Relaxed structures from a DFT study of HF adsorbed on Si-terminated Mo3Si(110)

They can include metastable forms and reference structures, such as a clean host or a free molecule. Learned potentials proposed many of the starting structures, and made any amorphous part.

A slab (FHMo48Si24), relaxed in rev-vdW-DF2 with the first 32 atoms held:
74
Lattice="11.9807 0 0 -3.9936 11.2955 0 0 0 22.5" pbc="T T F"
Si 5.99 0 6
Si 9.984 1.412 6
Si 1.997 2.824 6
Si 5.99 4.236 6
Si -1.997 5.648 6
Si 1.997 7.06 6
Si 5.99 8.472 6
Si -1.997 9.884 6
Mo 0.499 0.706 6.865
Mo 3.494 0.706 6.865
Mo -0.499 3.53 6.865
Mo 8.486 3.53 6.865
Mo 4.493 6.354 6.865
Mo 7.488 6.354 6.865
Mo 0.499 9.178 6.865
Mo 3.494 9.178 6.865
Mo 7.987 0.706 7.729
Mo 5.99 2.118 7.729
Mo 3.994 3.53 7.729
Mo 1.997 4.942 7.729
Mo 0 6.354 7.729
Mo -1.997 7.766 7.729
Mo 7.987 9.178 7.729
Mo 5.99 10.589 7.729
Mo 1.498 2.118 8.594
Mo 10.483 2.118 8.594
Mo 6.489 4.942 8.594
Mo 9.485 4.942 8.594
Mo 2.496 7.766 8.594
Mo 5.491 7.766 8.594
Mo -1.498 10.589 8.594
Mo 1.498 10.589 8.594
Si 0.012 0.014 9.438
Si 3.985 1.4 9.438
Si 7.996 2.838 9.438
Si -0.009 4.223 9.437
Si 4.004 5.661 9.438
Si 7.979 7.048 9.444
Si 0.009 8.487 9.438
Si 3.985 9.871 9.437
Mo 9.425 0.622 10.316
Mo 6.55 0.79 10.317
Mo 5.434 3.449 10.321
Mo 2.556 3.615 10.317
Mo 1.438 6.269 10.316
Mo -1.44 6.441 10.312
Mo -2.556 9.092 10.321
Mo 6.552 9.261 10.312
Mo 1.997 0.706 11.163
Mo 0.001 2.119 11.161
Mo 9.984 3.529 11.16
Mo 7.99 4.945 11.169
Mo 5.992 6.358 11.17
Mo 3.993 7.766 11.16
Mo 1.997 9.179 11.161
Mo 0 10.59 11.163
Mo 4.443 2.047 12.1
Mo 7.534 2.179 12.103
Mo 0.462 4.876 12.105
Mo 3.537 5.005 12.103
Mo 8.437 7.696 12.122
Mo -0.451 7.831 12.1
Mo 4.443 10.532 12.105
Mo 7.534 10.657 12.1
Si 6.033 0.064 12.689
Si 9.94 1.349 12.686
Si 2.043 2.885 12.689
Si 5.939 4.163 12.693
Si -1.928 5.708 12.673
Si 1.952 6.997 12.686
Si 6.024 8.556 12.673
Si -2.044 9.816 12.69
H 7.274 6.057 14.079
F 7.686 6.638 14.714

A slab (FHMo48Si24), relaxed in rev-vdW-DF2 with the first 32 atoms held:
74
Lattice="11.9807 0 0 -3.9936 11.2955 0 0 0 22.5" pbc="T T F"
Si 5.99 0 6
Si 9.984 1.412 6
Si 1.997 2.824 6
Si 5.99 4.236 6
Si -1.997 5.648 6
Si 1.997 7.06 6
Si 5.99 8.472 6
Si -1.997 9.884 6
Mo 0.499 0.706 6.865
Mo 3.494 0.706 6.865
Mo -0.499 3.53 6.865
Mo 8.486 3.53 6.865
Mo 4.493 6.354 6.865
Mo 7.488 6.354 6.865
Mo 0.499 9.178 6.865
Mo 3.494 9.178 6.865
Mo 7.987 0.706 7.729
Mo 5.99 2.118 7.729
Mo 3.994 3.53 7.729
Mo 1.997 4.942 7.729
Mo 0 6.354 7.729
Mo -1.997 7.766 7.729
Mo 7.987 9.178 7.729
Mo 5.99 10.589 7.729
Mo 1.498 2.118 8.594
Mo 10.483 2.118 8.594
Mo 6.489 4.942 8.594
Mo 9.485 4.942 8.594
Mo 2.496 7.766 8.594
Mo 5.491 7.766 8.594
Mo -1.498 10.589 8.594
Mo 1.498 10.589 8.594
Si 0.008 0.011 9.444
Si 3.983 1.399 9.438
Si 7.996 2.837 9.437
Si -0.009 4.221 9.438
Si 4.002 5.66 9.438
Si 7.976 7.045 9.438
Si 0.009 8.485 9.437
Si 3.984 9.868 9.438
Mo 9.427 0.619 10.312
Mo 6.549 0.791 10.316
Mo 5.432 3.445 10.317
Mo 2.553 3.611 10.321
Mo 1.437 6.269 10.317
Mo -1.438 6.438 10.316
Mo -2.559 9.094 10.312
Mo 6.549 9.262 10.321
Mo 1.995 0.702 11.169
Mo -0.003 2.115 11.17
Mo 9.984 3.531 11.16
Mo 7.986 4.941 11.161
Mo 5.99 6.354 11.163
Mo 3.994 7.765 11.163
Mo 1.996 9.176 11.161
Mo 0.001 10.589 11.16
Mo 4.451 2.054 12.103
Mo 7.525 2.184 12.105
Mo 0.453 4.881 12.103
Mo 3.545 5.013 12.1
Mo 8.441 7.698 12.1
Mo -0.449 7.823 12.105
Mo 4.444 10.524 12.1
Mo 7.537 10.659 12.121
Si 6.034 0.062 12.686
Si 9.915 1.352 12.673
Si 2.048 2.896 12.693
Si 5.944 4.175 12.689
Si -1.953 5.71 12.686
Si 1.954 6.996 12.689
Si 6.038 8.539 12.691
Si -2.03 9.799 12.673
H 0.712 1.008 14.079
F 0.302 0.428 14.716

A slab (FHMo48Si24), relaxed in rev-vdW-DF2 with the first 32 atoms held:
74
Lattice="11.9807 0 0 -3.9936 11.2955 0 0 0 22.5" pbc="T T F"
Si 5.99 0 6
Si 9.984 1.412 6
Si 1.997 2.824 6
Si 5.99 4.236 6
Si -1.997 5.648 6
Si 1.997 7.06 6
Si 5.99 8.472 6
Si -1.997 9.884 6
Mo 0.499 0.706 6.865
Mo 3.494 0.706 6.865
Mo -0.499 3.53 6.865
Mo 8.486 3.53 6.865
Mo 4.493 6.354 6.865
Mo 7.488 6.354 6.865
Mo 0.499 9.178 6.865
Mo 3.494 9.178 6.865
Mo 7.987 0.706 7.729
Mo 5.99 2.118 7.729
Mo 3.994 3.53 7.729
Mo 1.997 4.942 7.729
Mo 0 6.354 7.729
Mo -1.997 7.766 7.729
Mo 7.987 9.178 7.729
Mo 5.99 10.589 7.729
Mo 1.498 2.118 8.594
Mo 10.483 2.118 8.594
Mo 6.489 4.942 8.594
Mo 9.485 4.942 8.594
Mo 2.496 7.766 8.594
Mo 5.491 7.766 8.594
Mo -1.498 10.589 8.594
Mo 1.498 10.589 8.594
Si 0.008 0.012 9.438
Si 3.982 1.398 9.438
Si 7.996 2.837 9.437
Si -0.01 4.22 9.438
Si 4.002 5.659 9.444
Si 7.976 7.046 9.438
Si 0.009 8.484 9.437
Si 3.985 9.869 9.438
Mo 9.425 0.622 10.316
Mo 6.549 0.79 10.316
Mo 5.428 3.446 10.312
Mo 2.556 3.615 10.321
Mo 1.439 6.267 10.312
Mo -1.438 6.438 10.316
Mo -2.556 9.093 10.316
Mo 6.547 9.258 10.321
Mo 1.996 0.706 11.163
Mo 0 2.118 11.163
Mo 9.983 3.528 11.161
Mo 7.988 4.942 11.16
Mo 5.988 6.349 11.17
Mo 3.99 7.762 11.169
Mo 1.996 9.179 11.16
Mo -0.001 10.589 11.161
Mo 4.447 2.05 12.1
Mo 7.538 2.175 12.105
Mo 0.45 4.876 12.1
Mo 3.543 5.012 12.123
Mo 8.444 7.702 12.103
Mo -0.462 7.832 12.105
Mo 4.447 10.528 12.102
Mo 7.538 10.661 12.1
Si 6.035 0.062 12.686
Si 9.941 1.348 12.688
Si 2.044 2.891 12.69
Si 5.957 4.15 12.672
Si -1.953 5.71 12.686
Si 1.928 7 12.673
Si 6.041 8.544 12.693
Si -2.043 9.822 12.688
H 4.716 6.639 14.077
F 4.292 6.061 14.707

A slab (FHMo48Si24), relaxed in rev-vdW-DF2 with the first 32 atoms held:
74
Lattice="11.9807 0 0 -3.9936 11.2955 0 0 0 22.5" pbc="T T F"
Si 5.99 0 6
Si 9.984 1.412 6
Si 1.997 2.824 6
Si 5.99 4.236 6
Si -1.997 5.648 6
Si 1.997 7.06 6
Si 5.99 8.472 6
Si -1.997 9.884 6
Mo 0.499 0.706 6.865
Mo 3.494 0.706 6.865
Mo -0.499 3.53 6.865
Mo 8.486 3.53 6.865
Mo 4.493 6.354 6.865
Mo 7.488 6.354 6.865
Mo 0.499 9.178 6.865
Mo 3.494 9.178 6.865
Mo 7.987 0.706 7.729
Mo 5.99 2.118 7.729
Mo 3.994 3.53 7.729
Mo 1.997 4.942 7.729
Mo 0 6.354 7.729
Mo -1.997 7.766 7.729
Mo 7.987 9.178 7.729
Mo 5.99 10.589 7.729
Mo 1.498 2.118 8.594
Mo 10.483 2.118 8.594
Mo 6.489 4.942 8.594
Mo 9.485 4.942 8.594
Mo 2.496 7.766 8.594
Mo 5.491 7.766 8.594
Mo -1.498 10.589 8.594
Mo 1.498 10.589 8.594
Si 0.008 0.012 9.436
Si 3.98 1.4 9.438
Si 7.995 2.836 9.437
Si -0.007 4.219 9.438
Si 3.998 5.654 9.442
Si 7.977 7.046 9.436
Si 0.009 8.483 9.437
Si 3.984 9.869 9.436
Mo 9.425 0.619 10.316
Mo 6.549 0.791 10.317
Mo 5.425 3.45 10.314
Mo 2.559 3.62 10.335
Mo 1.445 6.265 10.314
Mo -1.437 6.438 10.317
Mo -2.558 9.092 10.317
Mo 6.548 9.26 10.318
Mo 1.994 0.7 11.158
Mo -0.005 2.113 11.158
Mo 9.981 3.527 11.16
Mo 7.989 4.943 11.158
Mo 5.987 6.351 11.164
Mo 3.992 7.761 11.164
Mo 1.997 9.18 11.157
Mo -0.002 10.586 11.16
Mo 4.446 2.045 12.093
Mo 7.536 2.174 12.106
Mo 0.446 4.874 12.093
Mo 8.439 7.699 12.102
Mo -0.462 7.83 12.107
Mo 4.446 10.523 12.102
Mo 7.533 10.653 12.103
Mo 3.558 5.031 12.159
Si 6.033 0.061 12.686
Si 9.939 1.346 12.688
Si 2.03 2.871 12.689
Si 5.965 4.159 12.673
Si -1.954 5.709 12.686
Si 1.933 7.011 12.673
Si 6.033 8.533 12.688
Si -2.044 9.819 12.688
H 2.978 4.217 14.598
F 3.526 4.99 14.741
